Relaxed point defects in La3PbSn6 (Cmmm)

Each is one defect in a periodic cell, named by the atoms that it adds and removes. Nearby atoms may have rearranged, and its site needn't be the most stable one. Unless it was free, the lattice is the bulk crystal's, which may come from another functional.

One interstitial H atom (HLa12Pb4Sn24), relaxed in r2SCAN with the lattice free:
41
Lattice="0 0 9.4133 9.1632 -0.0008 -23.5332 -2.2919 13.5643 23.5333" pbc="T T T"
Sn 6.915 2.505 -14.142
Sn 6.893 2.52 -9.435
Sn 4.582 2.542 -7.102
Sn 6.898 5.8 -7.071
La 4.615 0.007 -4.729
La 4.607 4.911 -4.729
La 6.957 8.585 -4.729
Sn 4.582 2.542 -2.355
Sn 6.898 5.8 -2.387
Sn 6.924 10.985 -2.368
Sn 2.337 2.519 -0.022
La 4.607 4.987 -0.022
H 4.614 7.486 -0.022
La 6.843 8.531 -0.022
Sn 2.325 5.806 2.343
Sn 6.924 10.985 2.324
Sn 4.611 7.749 2.45
Sn 2.304 2.505 4.685
Sn 4.613 10.997 4.685
Sn 4.611 7.749 6.919
Sn 0.015 2.548 7.034
Sn 2.325 5.806 7.026
Pb 4.609 13.557 7.034
La 0.024 4.945 9.391
La 2.38 8.538 9.391
Sn 4.606 11.026 9.391
Sn 0.015 2.548 11.748
Sn 0.028 7.709 11.746
Sn 2.345 10.992 11.73
Pb 4.609 13.557 11.748
La 0.029 4.954 14.098
La 2.269 8.596 14.098
La 2.316 13.537 14.098
Sn 0.028 7.709 16.45
Sn 2.345 10.992 16.466
Sn 0.044 11.01 18.805
Pb 0.027 13.529 21.158
Sn 0.001 11.009 23.511
La -2.265 13.555 23.511
Pb 0.027 13.529 25.865
La -2.262 13.55 28.218

One interstitial O atom (La24OPb8Sn48), relaxed in r2SCAN with the lattice free:
81
Lattice="0 0.0071 9.4871 9.1661 -0.0036 -4.7436 0 26.9654 -14.2109" pbc="T T T"
Sn 6.873 24.415 -14.275
La 4.58 26.956 -14.206
Sn 6.873 21.132 -12.15
Sn 4.514 19.185 -11.937
Sn 0.021 24.404 -11.858
Sn 6.873 16.026 -11.806
Sn 2.283 21.166 -11.808
Sn 4.634 24.386 -11.767
Sn 9.112 24.386 -11.767
Pb 2.294 26.955 -11.833
O 6.873 20.929 -10.016
La 6.873 13.431 -9.475
Sn 4.615 16.009 -9.474
Sn 9.13 16.009 -9.474
La 2.324 18.424 -9.496
La 6.873 18.538 -9.546
Sn 2.375 24.438 -9.518
Sn 6.873 24.538 -9.451
La 0 26.96 -9.462
La 4.783 21.914 -9.416
La 8.963 21.914 -9.416
La 0.106 22.072 -9.434
Sn 6.873 16.06 -7.168
Sn 0.066 19.189 -7.193
Sn 9.165 7.706 -7.113
Sn 6.873 10.892 -7.1
Pb 4.583 13.464 -7.106
Pb 9.163 13.464 -7.106
Sn 2.29 16.051 -7.115
Sn 4.602 19.258 -7.083
Sn 9.143 19.258 -7.083
Sn 2.296 21.17 -7.065
Sn 4.559 24.408 -7.115
Pb 2.286 26.958 -7.089
Sn 6.873 21.178 -6.75
Sn 6.873 2.561 -4.755
La 2.256 18.428 -4.752
Sn 2.205 24.441 -4.774
La 9.164 0.068 -4.731
La 4.574 4.948 -4.738
La 2.293 8.528 -4.742
La 6.873 8.522 -4.741
Sn 0.008 10.931 -4.735
Sn 4.587 10.941 -4.736
Sn 9.158 10.941 -4.736
La 2.282 13.471 -4.733
La 6.873 13.495 -4.734
Sn 4.545 15.994 -4.734
La 6.873 18.322 -4.729
La 4.473 22.075 -4.691
Pb 6.873 0.056 -2.367
Sn 2.291 5.785 -2.365
Sn 6.873 5.784 -2.368
Sn 4.581 7.711 -2.373
Sn 9.164 7.711 -2.373
Sn 2.29 10.899 -2.369
Sn 6.873 10.897 -2.382
Pb 4.581 13.479 -2.36
Pb 9.164 13.479 -2.36
Sn 2.29 16.054 -2.371
Sn 4.568 2.593 -2.346
Sn 2.316 2.549 0.004
Sn 6.873 2.551 0.009
La 0.006 4.951 0.006
La 4.582 4.975 0.005
La 9.164 4.975 0.005
La 2.287 8.532 0.001
La 6.873 8.532 0.002
Sn 4.571 10.934 0.009
La 2.297 13.475 0.01
Sn 0.035 15.998 0.01
Pb 6.873 0.014 2.379
Sn 0.011 2.596 2.397
Sn 4.579 2.597 2.358
Sn 2.289 5.789 2.378
Sn 6.873 5.787 2.38
Sn 4.581 7.713 2.374
Sn 2.29 10.903 2.375
Sn 2.263 2.552 4.748
La 4.581 0.075 4.756
Sn 0.001 2.6 7.102

One interstitial He atom (HeLa24Pb8Sn48), relaxed in r2SCAN with the lattice free:
81
Lattice="0 0 9.482 9.1815 0 -4.741 -0.0001 26.9541 14.223" pbc="T T T"
Pb 6.884 0.013 -2.377
Sn 9.174 2.583 -2.377
La 4.587 0.007 -0.008
La 9.178 0.012 -0.007
Sn 6.881 2.544 -0.005
La 9.178 4.951 -0.007
Pb 2.291 0.01 2.364
Pb 6.883 0.01 2.364
Sn 4.587 2.582 2.364
Sn 2.29 5.772 2.364
Sn 6.885 5.772 2.364
Sn 4.587 7.695 2.364
Sn 9.173 7.697 2.364
Sn 6.858 10.872 2.364
Pb 9.156 13.389 2.364
La 4.587 0.007 4.735
La 9.178 0.012 4.734
Sn 2.293 2.544 4.733
Sn 6.881 2.544 4.733
La 4.587 4.952 4.731
La 9.178 4.951 4.734
La 2.298 8.517 4.742
La 6.877 8.517 4.742
Sn 9.178 10.921 4.734
La 6.882 13.477 4.74
Sn 9.178 16.007 4.734
Sn 4.587 10.934 4.757
Pb 2.291 0.012 7.105
Sn 0.001 2.583 7.105
Sn 4.587 2.585 7.105
Sn 2.29 5.769 7.105
Sn 6.884 5.769 7.105
Sn 4.587 7.685 7.105
Sn 2.298 10.898 7.105
Sn 6.877 10.899 7.105
Pb 4.587 13.488 7.105
Sn 7.137 16.018 7.105
He 4.588 16.482 7.105
Sn 2.293 2.544 9.477
La 4.587 4.952 9.478
La 2.298 8.517 9.468
La 6.877 8.517 9.468
Sn 4.587 10.934 9.452
Sn 9.178 10.921 9.475
La 2.293 13.476 9.469
La 6.882 13.477 9.469
Sn 9.178 16.007 9.476
La 2.292 18.431 9.464
La 6.882 18.431 9.464
La 4.587 22.03 9.475
La 9.178 22.017 9.475
Sn 6.885 24.43 9.486
Sn 4.587 16.004 9.771
Sn 0.001 7.697 11.846
Sn 2.316 10.872 11.846
Pb 0.018 13.388 11.846
Pb 4.587 13.395 11.846
Sn 2.245 16.063 11.846
Sn 6.929 16.063 11.846
Sn 0 19.26 11.846
Sn 4.587 19.277 11.846
Sn 9.174 19.26 11.846
Sn 2.293 21.19 11.846
Sn 6.881 21.19 11.846
Sn 4.587 24.389 11.846
Sn 9.176 24.389 11.846
Sn 4.587 16.005 13.921
La 2.293 13.476 14.222
La 2.292 18.431 14.228
La 6.882 18.431 14.228
La 4.587 22.03 14.217
La 9.178 22.017 14.216
Sn 2.289 24.43 14.206
Sn 6.885 24.43 14.205
Sn 2.039 16.018 16.587
Sn 4.587 19.352 16.587
Sn 2.279 21.205 16.587
Sn 6.895 21.205 16.587
Sn 4.587 24.389 16.587
Sn 9.18 24.388 16.587
Sn 2.289 24.43 18.968

One interstitial F atom (FLa24Pb8Sn48), relaxed in r2SCAN with the lattice free:
81
Lattice="0 0 9.4897 9.1632 0 -4.7449 0 27.0257 14.2347" pbc="T T T"
Pb 6.873 0.033 -2.385
La 4.58 0.012 -0.014
Sn 6.873 2.576 -0.014
Sn 4.583 2.615 2.339
Pb 2.292 0.035 2.358
Pb 6.873 0.033 2.356
Sn 0 2.615 2.378
Sn 2.292 5.809 2.358
Sn 6.873 5.811 2.36
Sn 4.581 7.736 2.359
Sn 6.873 10.928 2.37
La 0.003 0.012 4.731
La 4.591 0.093 4.731
La 9.155 0.093 4.731
Sn 2.267 2.576 4.731
Sn 6.873 2.583 4.731
La 0.002 5 4.731
La 4.577 4.978 4.731
La 6.873 8.548 4.731
La 2.294 8.557 4.731
Sn 4.593 10.967 4.731
Sn 9.153 10.967 4.731
La 6.873 13.528 4.731
Pb 2.292 0.035 7.103
Sn 0 2.615 7.083
Sn 4.583 2.615 7.123
Sn 2.292 5.809 7.103
Sn 6.873 5.811 7.101
Sn 0.002 7.736 7.104
Sn 4.581 7.736 7.102
Sn 2.292 10.919 7.103
Sn 6.873 10.928 7.092
Pb 4.58 13.5 7.103
Sn 6.873 16.063 7.14
Sn 9.146 19.336 7.064
Sn 2.316 2.576 9.476
La 0.006 4.978 9.476
La 4.581 5 9.476
La 2.289 8.557 9.476
La 6.873 8.555 9.476
Sn 4.577 10.96 9.476
La 2.296 13.488 9.476
La 6.873 13.473 9.476
Sn 0.045 16.023 9.476
Sn 4.583 16.034 9.476
La 2.304 18.487 9.476
La 6.873 18.465 9.476
F 6.873 20.89 9.476
La 4.674 22.017 9.476
La 9.072 22.017 9.476
Sn 6.873 24.556 9.476
Sn 0.002 7.736 11.847
Sn 2.292 10.919 11.848
Pb 0.003 13.5 11.848
Pb 4.58 13.5 11.848
Sn 2.292 16.097 11.848
Sn 6.873 16.063 11.811
Sn 2.292 21.241 11.848
Sn 4.583 24.485 11.803
Sn 4.6 19.336 11.887
Sn 9.146 19.336 11.887
Sn 6.873 21.245 12.313
Sn 0.006 10.96 14.221
La 2.287 13.488 14.221
Sn 0 16.034 14.221
Sn 4.538 16.023 14.221
La 6.873 18.348 14.221
La 2.279 18.487 14.221
La 4.428 22.164 14.221
Sn 6.873 24.484 14.221
Sn 2.21 24.551 14.221
Sn 6.873 21.245 16.128
Sn 0 24.485 16.547
Pb 0.003 13.5 16.593
Sn 2.292 16.097 16.593
Sn 4.6 19.336 16.554
Sn 2.292 21.241 16.593
Sn 4.583 24.485 16.639
La 0.155 22.164 18.965
Sn 2.373 24.551 18.965
Sn 0 24.485 21.384

One interstitial N atom (La24NPb8Sn48), relaxed in r2SCAN with the lattice free:
81
Lattice="0 -0.0076 9.4973 9.1678 0.0038 -4.7487 0 26.9639 14.2254" pbc="T T T"
Pb 6.872 0.024 -2.394
Sn 9.166 2.591 -2.396
La 4.584 0 -0.016
Sn 6.87 2.55 -0.019
La 9.166 4.96 -0.024
Sn 4.584 2.592 2.338
Sn 2.293 5.771 2.347
Sn 6.875 5.771 2.347
Pb 2.291 0.018 2.361
Pb 6.878 0.018 2.361
Sn 4.584 7.703 2.354
Sn 9.167 7.703 2.358
Sn 6.889 10.886 2.376
La 0.005 0.016 4.732
La 9.164 0.016 4.732
La 4.584 0.063 4.729
Sn 2.279 2.557 4.73
Sn 6.89 2.557 4.73
La 4.584 4.954 4.726
La 2.292 8.506 4.728
La 6.877 8.506 4.728
Sn 4.584 10.925 4.732
Sn 9.141 10.929 4.731
La 6.873 13.471 4.737
Pb 2.297 0.017 7.103
Sn 0.003 2.583 7.101
Sn 4.584 2.589 7.116
Sn 2.293 5.771 7.1
Sn 6.876 5.771 7.1
Sn 4.584 7.706 7.108
Sn 2.286 10.881 7.089
Sn 6.883 10.881 7.089
Pb 4.584 13.469 7.115
Sn 9.166 19.302 7.113
Sn 6.832 16.052 7.16
N 4.584 19.532 8.973
Sn 0.078 16.018 9.431
Sn 9.091 16.018 9.431
La 4.584 21.888 9.38
La 9.121 22.043 9.435
Sn 2.298 2.542 9.479
La 0.003 4.952 9.474
La 4.584 4.96 9.475
La 2.283 8.524 9.479
La 6.886 8.524 9.479
Sn 4.584 10.907 9.468
La 2.287 13.393 9.486
La 6.882 13.393 9.486
Sn 4.584 15.882 9.491
La 2.537 18.547 9.501
La 6.631 18.547 9.501
Sn 6.835 24.455 9.465
Pb 4.584 13.434 11.849
Sn 2.278 16.031 11.83
Sn 6.891 16.031 11.83
Sn 4.584 24.394 11.771
Sn 0.002 7.695 11.855
Sn 2.28 10.879 11.874
Pb 0 13.513 11.859
Sn 2.304 21.196 11.864
Sn 6.865 21.196 11.864
Sn 4.584 19.291 12.181
Sn 0.028 10.922 14.228
La 2.296 13.464 14.235
Sn 4.584 16.017 14.163
La 2.209 18.385 14.249
La 6.96 18.385 14.249
La 4.584 22.123 14.218
Sn 2.261 24.458 14.21
Sn 6.908 24.458 14.21
Sn 4.584 19.354 16.354
Sn 2.21 21.299 16.486
Sn 6.959 21.299 16.486
Pb 0.001 13.509 16.607
Sn 0.003 19.294 16.61
Sn 0.003 24.409 16.57
Sn 4.584 24.433 16.625
Sn 9.166 24.409 16.57
Sn 2.337 16.045 16.658
La 0.047 22.035 18.932
Sn 2.333 24.448 18.962

One interstitial S atom (La24Pb8SSn48), relaxed in r2SCAN with the lattice free:
81
Lattice="0 0 9.4084 9.2632 0.0923 -4.7042 0.2578 27.0584 14.1126" pbc="T T T"
Pb 7.045 0.207 -2.352
La 0.116 0.033 0
La 4.738 0.052 0.008
Sn 7.034 2.642 0.035
Pb 7.065 0.097 2.353
Pb 2.413 0.158 2.353
Sn 0.061 2.598 2.353
Sn 4.735 2.647 2.353
Sn 2.383 5.836 2.353
Sn 7.017 5.879 2.353
Sn 4.683 7.774 2.353
Sn 9.314 7.822 2.353
Sn 6.957 11.009 2.353
Pb 9.251 13.462 2.353
La 0.116 0.033 4.705
La 4.738 0.052 4.697
Sn 2.408 2.609 4.707
Sn 7.034 2.642 4.671
La 0.07 4.984 4.705
La 4.706 5.029 4.702
La 2.364 8.58 4.705
La 6.991 8.627 4.707
Sn 4.663 11.014 4.739
Sn 9.29 11.048 4.702
La 6.959 13.604 4.712
Sn 9.261 16.134 4.722
Pb 2.446 0.194 7.057
Sn 0.078 2.605 7.057
Sn 4.74 2.648 7.057
Sn 2.383 5.835 7.057
Sn 7.014 5.883 7.057
Sn 4.681 7.777 7.057
Sn 9.314 7.82 7.057
Sn 2.356 10.959 7.057
Sn 6.962 11.009 7.057
Pb 9.284 13.498 7.057
Pb 4.632 13.559 7.057
Sn 6.954 16.127 7.057
Sn 9.373 19.854 7.057
La 7.079 18.641 9.302
La 4.876 22.074 9.302
Sn 2.408 2.609 9.407
La 0.07 4.984 9.408
La 4.706 5.029 9.411
La 2.364 8.58 9.408
La 6.991 8.627 9.406
Sn 4.663 11.014 9.375
Sn 9.29 11.048 9.411
La 2.318 13.531 9.408
La 6.959 13.604 9.401
Sn 9.261 16.134 9.392
Sn 4.667 16.1 9.534
La 2.273 18.458 9.524
Sn 7.288 24.614 9.534
Sn 2.373 10.966 11.761
Pb 4.652 13.449 11.761
Sn 2.232 16.055 11.761
Sn 6.972 16.248 11.761
Sn 4.84 19.343 11.761
Sn 9.346 19.437 11.761
Sn 2.609 21.278 11.761
Sn 7.116 21.372 11.761
Sn 4.983 24.466 11.761
Sn 4.667 16.1 13.988
La 2.273 18.458 13.998
Sn 7.288 24.614 13.988
La 2.318 13.531 14.114
Sn 2.694 24.58 14.13
La 7.079 18.641 14.22
La 4.876 22.074 14.22
La 0.419 22.165 14.229
Sn 2.097 16.036 16.465
Sn 4.385 18.173 16.465
S 5.978 20.357 16.465
Sn 2.582 20.86 16.465
Sn 7.57 22.542 16.465
Sn 0.459 24.567 16.465
Sn 5.001 24.588 16.465
La 0.419 22.165 18.702
Sn 2.694 24.58 18.8
Sn 0.595 24.587 21.169

One interstitial C atom (CLa24Pb8Sn48), relaxed in r2SCAN with the lattice free:
81
Lattice="0 0 9.4018 9.2217 0 -4.7009 0 27.059 14.1027" pbc="T T T"
Pb 6.931 0.158 -2.353
La 4.626 0.04 -0.014
Sn 6.931 2.59 -0.014
Pb 2.32 0.061 2.337
Pb 6.931 0.158 2.325
Sn 0.027 2.611 2.319
Sn 2.32 5.837 2.337
Sn 6.931 5.825 2.336
Sn 4.629 7.744 2.333
Sn 6.931 10.952 2.334
Sn 4.613 2.611 2.354
La 0.014 0.04 4.687
Sn 2.343 2.566 4.687
Sn 6.931 2.599 4.687
La 0.03 4.98 4.687
La 4.618 5.003 4.687
La 2.323 8.576 4.687
La 6.931 8.578 4.687
Sn 4.624 10.987 4.687
La 6.931 13.524 4.687
Pb 2.32 0.061 7.037
Sn 4.613 2.611 7.02
Sn 2.32 5.837 7.037
Sn 6.931 5.825 7.038
Sn 0.011 7.744 7.034
Sn 4.629 7.744 7.041
Sn 2.32 10.951 7.037
Sn 6.931 10.952 7.04
Pb 4.625 13.53 7.039
Sn 6.931 16.112 7.034
Sn 0.027 2.611 7.055
Sn 9.2 19.323 7.059
Sn 2.297 2.566 9.388
La 0.022 5.003 9.388
La 4.609 4.98 9.388
La 2.317 8.576 9.388
La 6.931 8.575 9.388
Sn 0.016 10.987 9.388
Sn 4.629 10.987 9.388
La 2.319 13.524 9.388
La 6.931 13.54 9.388
Sn 0.007 16.054 9.388
Sn 4.614 16.083 9.388
La 2.27 18.484 9.388
La 6.931 18.478 9.388
La 4.415 22.104 9.388
C 6.931 22.1 9.388
Sn 6.931 24.376 9.388
Sn 6.931 21.403 11.613
Sn 0.011 7.744 11.742
Sn 2.32 10.951 11.738
Pb 0.015 13.53 11.74
Pb 4.625 13.53 11.737
Sn 2.32 16.112 11.738
Sn 6.931 16.112 11.741
Sn 4.661 19.323 11.717
Sn 9.2 19.323 11.717
Sn 2.32 21.128 11.738
Sn 4.633 24.522 11.747
Sn 0.011 10.987 14.089
La 2.321 13.524 14.089
Sn 0.026 16.083 14.089
Sn 4.633 16.054 14.089
La 2.37 18.484 14.089
La 6.931 18.463 14.089
La 0.225 22.104 14.089
La 4.617 22.138 14.089
Sn 2.377 24.595 14.089
Sn 6.931 24.567 14.089
Pb 0.015 13.53 16.438
Sn 2.32 16.112 16.439
Sn 2.32 21.128 16.439
Sn 0.006 24.522 16.448
Sn 4.633 24.522 16.431
Sn 4.661 19.323 16.46
Sn 6.931 21.403 16.565
La 0.023 22.138 18.79
Sn 2.263 24.595 18.79
La 4.629 27.045 18.79
Sn 0.006 24.522 21.132
La 0.011 27.045 23.491

One interstitial P atom (La24PPb8Sn48), relaxed in r2SCAN with the lattice free:
81
Lattice="0 0 9.4311 9.2038 0.0021 -4.7156 -0.007 27.0771 14.1465" pbc="T T T"
Pb 6.911 0.108 -2.357
La 4.611 0.036 -0.001
Sn 6.914 2.58 0.005
Pb 2.31 0.037 2.358
Pb 6.911 0.038 2.358
Sn 0.013 2.623 2.358
Sn 4.61 2.609 2.358
Sn 2.305 5.828 2.358
Sn 6.914 5.829 2.358
Sn 4.609 7.739 2.358
Sn 6.882 10.931 2.358
Pb 9.198 13.283 2.358
La 0.009 0.031 4.716
La 4.611 0.036 4.718
Sn 2.307 2.578 4.712
Sn 6.914 2.58 4.712
La 0.008 4.997 4.716
La 4.61 4.992 4.714
La 2.318 8.582 4.728
La 6.9 8.583 4.728
La 6.924 13.595 4.7
Sn 4.608 11.026 4.787
Pb 2.311 0.106 7.074
Sn 0.004 2.623 7.074
Sn 4.61 2.624 7.074
Sn 2.305 5.828 7.074
Sn 6.914 5.829 7.074
Sn 0.001 7.745 7.074
Sn 4.609 7.731 7.074
Sn 2.357 10.999 7.074
Sn 6.859 11 7.074
Pb 4.607 13.746 7.074
Sn 7.256 16.074 7.074
Sn 4.607 17.339 7.074
La 0.009 0.031 9.432
Sn 2.307 2.579 9.436
La 0.008 4.997 9.432
La 4.61 4.992 9.434
La 2.318 8.582 9.42
La 6.9 8.583 9.42
Sn 0.006 10.973 9.432
Sn 4.608 11.026 9.361
La 2.291 13.593 9.448
La 6.924 13.595 9.448
Sn 0.005 16.18 9.431
La 2.322 18.63 9.372
La 6.889 18.631 9.373
La 4.605 22.165 9.406
Sn 6.904 24.585 9.464
Sn 4.606 16.091 9.869
Sn 0.014 7.745 11.789
Sn 2.334 10.93 11.789
Pb 4.608 13.221 11.789
Pb 0.017 13.282 11.789
Sn 2.16 16.233 11.789
Sn 7.053 16.234 11.789
Sn 0.025 19.441 11.789
Sn 4.605 19.403 11.789
Sn 9.185 19.441 11.789
Sn 2.312 21.341 11.789
Sn 6.899 21.341 11.789
Sn 4.604 24.539 11.789
Sn 4.606 16.091 13.71
Sn 0.006 10.973 14.147
La 2.291 13.593 14.131
Sn 0.005 16.18 14.147
La 0.003 22.166 14.147
Sn 2.304 24.584 14.115
Sn 6.904 24.585 14.115
La 2.322 18.63 14.206
La 6.889 18.631 14.206
La 4.605 22.165 14.173
Sn 1.959 16.073 16.505
P 4.601 19.938 16.505
Sn 2.259 21.505 16.505
Sn 6.95 21.507 16.505
Sn 0.039 24.518 16.505
Sn 9.169 24.52 16.505
Sn 4.604 24.552 16.505
La 0.003 22.166 18.863
Sn 2.304 24.584 18.894

One interstitial B atom (BLa24Pb8Sn48), relaxed in r2SCAN with the lattice free:
81
Lattice="0 0.0026 9.4637 9.1592 -0.0013 -4.7319 0 27.0384 -14.1873" pbc="T T T"
Sn 6.883 24.518 -14.211
Sn 4.595 19.464 -11.918
Sn 6.635 16.102 -11.811
Sn 2.272 21.275 -11.802
Sn 6.918 21.275 -11.802
Sn 0.021 24.457 -11.821
Sn 4.595 24.455 -11.833
B 4.595 17.263 -11.098
Sn 9.051 16.088 -9.567
La 2.377 18.517 -9.488
La 6.813 18.517 -9.488
La 0 22.089 -9.451
La 4.595 27.033 -9.458
La 6.879 13.473 -9.435
La 4.595 22.127 -9.445
Sn 2.291 24.514 -9.443
Sn 6.899 24.514 -9.443
Sn 4.595 15.968 -9.112
Sn 6.929 10.915 -7.08
Sn 2.202 16.11 -7.137
Sn 6.988 16.11 -7.137
Sn 0.01 19.298 -7.11
Sn 4.595 19.363 -7.086
Sn 2.29 21.249 -7.094
Sn 6.9 21.249 -7.094
Sn 0.01 24.458 -7.089
Sn 4.595 24.47 -7.082
Pb 4.595 13.193 -7.047
Sn 4.595 16.052 -4.968
La 2.279 18.468 -4.759
La 6.912 18.468 -4.759
Sn 6.881 2.542 -4.733
La 4.595 4.963 -4.733
La 2.302 8.54 -4.728
La 6.888 8.54 -4.728
Sn 0.038 10.981 -4.724
Sn 4.595 10.965 -4.675
Sn 9.152 10.981 -4.724
La 2.293 13.608 -4.728
La 6.897 13.608 -4.728
La 0.031 22.091 -4.719
La 4.595 22.094 -4.736
Sn 2.307 24.521 -4.747
Pb 6.885 0.034 -2.368
Sn 4.595 2.594 -2.371
Sn 2.306 5.783 -2.363
Sn 6.884 5.783 -2.363
Sn 0.016 7.702 -2.37
Sn 4.595 7.705 -2.359
Sn 2.312 10.931 -2.38
Sn 6.878 10.931 -2.38
Pb 0.021 13.447 -2.357
Pb 4.595 13.458 -2.362
Sn 0.021 19.299 -2.378
Sn 2.555 16.104 -2.347
Sn 0.139 16.09 -0.103
La 0.017 0.012 -0.003
La 4.595 0.012 -0.002
Sn 2.305 2.546 -0.01
Sn 6.885 2.546 -0.01
La 0.014 4.961 -0.001
La 4.595 4.962 0
La 2.29 8.549 -0.01
La 6.9 8.549 -0.01
Sn 4.595 10.934 -0.039
La 2.311 13.475 0.029
Pb 2.305 0.007 2.363
Pb 6.885 0.007 2.363
Sn 0.02 2.597 2.365
Sn 4.595 2.592 2.369
Sn 2.307 5.797 2.362
Sn 6.883 5.797 2.362
Sn 0.015 7.703 2.362
Sn 4.595 7.716 2.353
Sn 2.261 10.917 2.384
Pb 0.01 13.448 2.375
La 0.014 0.013 4.729
Sn 2.309 2.545 4.731
La 0.017 4.962 4.731
Pb 2.305 0.036 7.095
Sn 0.011 2.598 7.097

One interstitial Cl atom (ClLa24Pb8Sn48), relaxed in r2SCAN with the lattice free:
81
Lattice="0 0.0003 9.5773 9.2206 -0.0001 -4.7887 0 26.8105 -14.3653" pbc="T T T"
Sn 9.214 24.25 -16.704
La 9.209 21.904 -14.31
Sn 6.907 24.306 -14.31
Sn 7.28 15.934 -11.877
Sn 9.214 19.117 -11.915
Sn 4.604 19.329 -11.903
Sn 2.26 21.133 -11.917
Sn 6.948 21.133 -11.917
Sn 4.604 24.259 -11.924
Sn 9.214 24.25 -11.916
Sn 4.604 16.325 -10.933
La 6.899 13.393 -9.524
Sn 9.109 15.944 -9.525
La 2.256 18.435 -9.521
La 6.951 18.435 -9.521
La 4.604 21.931 -9.521
La 9.22 21.904 -9.521
Sn 2.29 24.308 -9.521
Sn 6.918 24.308 -9.521
Sn 4.604 16.331 -8.103
Sn 1.925 15.934 -7.168
Sn 7.282 15.934 -7.168
Sn 9.214 7.642 -7.129
Sn 6.892 10.806 -7.109
Pb 4.604 13.101 -7.105
Pb 9.214 13.128 -7.13
Sn 9.214 19.117 -7.127
Sn 4.604 19.332 -7.139
Sn 2.259 21.133 -7.125
Sn 6.948 21.133 -7.125
Sn 4.604 24.259 -7.119
La 9.217 0.012 -4.733
Sn 6.904 2.531 -4.733
La 4.604 4.928 -4.734
La 9.214 4.922 -4.734
La 2.295 8.438 -4.735
La 6.912 8.438 -4.735
Sn 0.011 10.846 -4.736
Sn 4.604 10.818 -4.736
Sn 9.197 10.846 -4.736
La 2.271 13.489 -4.735
La 6.937 13.489 -4.735
Cl 4.604 16.228 -4.733
La 2.36 18.238 -4.733
La 6.848 18.238 -4.733
La 4.604 21.923 -4.732
Sn 2.301 24.306 -4.733
Sn 2.315 10.806 -2.361
Sn 6.892 10.806 -2.361
Pb 4.604 13.099 -2.365
Pb 6.909 0.024 -2.341
Sn 4.604 2.579 -2.342
Sn 9.214 2.581 -2.34
Sn 2.3 5.714 -2.337
Sn 6.908 5.714 -2.337
Sn 4.604 7.646 -2.336
Sn 9.214 7.642 -2.34
Pb 9.214 13.128 -2.341
Sn 1.928 15.934 -2.299
La 4.604 0.015 0.055
La 9.211 0.012 0.055
Sn 2.298 2.527 0.055
Sn 6.91 2.527 0.055
La 4.604 4.92 0.054
La 9.215 4.922 0.054
La 2.291 8.461 0.054
La 6.917 8.461 0.054
Sn 4.604 10.83 0.054
La 2.309 13.394 0.053
Sn 0.099 15.944 0.052
Sn 9.214 2.581 2.449
Sn 2.3 5.715 2.446
Sn 6.908 5.715 2.446
Sn 4.604 7.646 2.444
Pb 2.299 0.026 2.452
Pb 6.909 0.026 2.452
Sn 4.604 2.579 2.452
Sn 2.316 10.807 2.469
La 4.604 0.002 4.844
Sn 2.304 2.531 4.844
Pb 2.299 0.025 7.236
